Relaxed surfaces of PdHf2Te2 (I4/mmm)

Miller indices refer to the conventional cell with roughly a = 3.7 Å, c = 17.1 Å. A slab's termination, or an adsorbate's site, needn't be the most stable one. Unless it was free, the lattice is the bulk crystal's, which may come from another functional.

A (001) slab (4 Hf, 2 Pd and 4 Te atoms), relaxed in RPBE with the first 2 atoms held:
10
Lattice="3.6563 0 0 0 7.3164 0 0 0 20.8869" pbc="T T F"
Pd 0 0.01 10.443
Pd 0 3.668 10.443
Te 0 0.009 7.38
Te 0 3.667 7.38
Hf 1.828 1.838 8.864
Hf 1.828 5.496 8.864
Hf 1.828 1.841 12.023
Hf 1.828 5.499 12.023
Te 0 0.012 13.507
Te 0 3.67 13.507

A (001) slab with H added as an adsorbate (1 H, 8 Hf, 4 Pd and 8 Te atoms), relaxed in RPBE with the first 12 atoms held:
21
Lattice="7.3126 0 0 0 7.3164 0 0 0 20.8869" pbc="T T F"
Te 0 0.009 6.13
Te 3.656 0.009 6.13
Te 0 3.667 6.13
Te 3.656 3.667 6.13
Hf 1.828 1.838 7.614
Hf 5.484 1.838 7.614
Hf 1.828 5.496 7.614
Hf 5.484 5.496 7.614
Pd 0 0.01 9.193
Pd 3.656 0.01 9.193
Pd 0 3.668 9.193
Pd 3.656 3.668 9.193
H 0 1.839 9.175
Hf 1.884 1.839 10.781
Hf 5.429 1.839 10.781
Hf 1.853 5.497 10.766
Hf 5.459 5.497 10.766
Te 0 0.015 12.216
Te 0 3.662 12.216
Te 3.656 0.002 12.306
Te 3.656 3.676 12.306

A (001) slab with H added as an adsorbate (1 H, 8 Hf, 4 Pd and 8 Te atoms), relaxed in RPBE with the first 12 atoms held:
21
Lattice="7.3126 0 0 0 7.3164 0 0 0 20.8869" pbc="T T F"
Te 0 0.009 6.13
Te 3.656 0.009 6.13
Te 0 3.667 6.13
Te 3.656 3.667 6.13
Hf 1.828 1.838 7.614
Hf 5.484 1.838 7.614
Hf 1.828 5.496 7.614
Hf 5.484 5.496 7.614
Pd 0 0.01 9.193
Pd 3.656 0.01 9.193
Pd 0 3.668 9.193
Pd 3.656 3.668 9.193
H 1.828 0.483 9.237
Hf 1.828 1.947 10.792
Hf 5.484 1.896 10.766
Hf 1.828 5.445 10.786
Hf 5.484 5.503 10.762
Te 0.011 0.038 12.202
Te 3.645 0.038 12.202
Te 3.673 3.698 12.324
Te 7.296 3.698 12.324

A (001) slab with H added as an adsorbate (1 H, 8 Hf, 4 Pd and 8 Te atoms), relaxed in RPBE with the first 12 atoms held:
21
Lattice="7.3126 0 0 0 7.3164 0 0 0 20.8869" pbc="T T F"
Te 0 0.009 6.13
Te 3.656 0.009 6.13
Te 0 3.667 6.13
Te 3.656 3.667 6.13
Hf 1.828 1.838 7.614
Hf 5.484 1.838 7.614
Hf 1.828 5.496 7.614
Hf 5.484 5.496 7.614
Pd 0 0.01 9.193
Pd 3.656 0.01 9.193
Pd 0 3.668 9.193
Pd 3.656 3.668 9.193
Hf 1.828 1.84 10.789
Hf 5.484 1.838 10.771
Hf 5.484 5.498 10.788
Hf 1.828 5.496 10.853
Te 3.681 3.644 12.249
Te 7.288 3.644 12.249
Te 3.68 0.033 12.251
Te 7.289 0.033 12.251
H 1.828 5.496 12.705

A (001) slab with O2H added as an adsorbate (1 H, 8 Hf, 2 O, 4 Pd and 8 Te atoms), relaxed in RPBE with the first 12 atoms held:
23
Lattice="7.3126 0 0 0 7.3164 0 0 0 20.8869" pbc="T T F"
Te 0 0.009 6.13
Te 3.656 0.009 6.13
Te 0 3.667 6.13
Te 3.656 3.667 6.13
Hf 1.828 1.838 7.614
Hf 5.484 1.838 7.614
Hf 1.828 5.496 7.614
Hf 5.484 5.496 7.614
Pd 0 0.01 9.193
Pd 3.656 0.01 9.193
Pd 0 3.668 9.193
Pd 3.656 3.668 9.193
Hf 5.468 5.496 10.668
Hf 5.451 1.838 10.768
Hf 1.843 5.496 10.77
Hf 1.77 1.839 11.163
Te 3.73 3.756 12.238
Te 7.211 3.769 12.204
Te 3.729 7.236 12.237
Te 7.211 7.223 12.202
O 1.965 1.84 13.319
O 0.885 1.838 14.341
H 1.45 1.846 15.137

A (001) slab (8 Hf, 4 Pd and 8 Te atoms), relaxed in RPBE with the first 12 atoms held:
20
Lattice="7.3126 0 0 0 7.3164 0 0 0 20.8869" pbc="T T F"
Te 0 0.009 6.13
Te 3.656 0.009 6.13
Te 0 3.667 6.13
Te 3.656 3.667 6.13
Hf 1.828 1.838 7.614
Hf 5.484 1.838 7.614
Hf 1.828 5.496 7.614
Hf 5.484 5.496 7.614
Pd 0 0.01 9.193
Pd 3.656 0.01 9.193
Pd 0 3.668 9.193
Pd 3.656 3.668 9.193
Hf 1.82 1.839 10.768
Hf 5.482 1.838 10.769
Hf 1.82 5.496 10.769
Hf 5.48 5.496 10.769
Te 3.65 0.009 12.256
Te 7.306 0.008 12.265
Te 3.651 3.667 12.257
Te 7.306 3.668 12.267
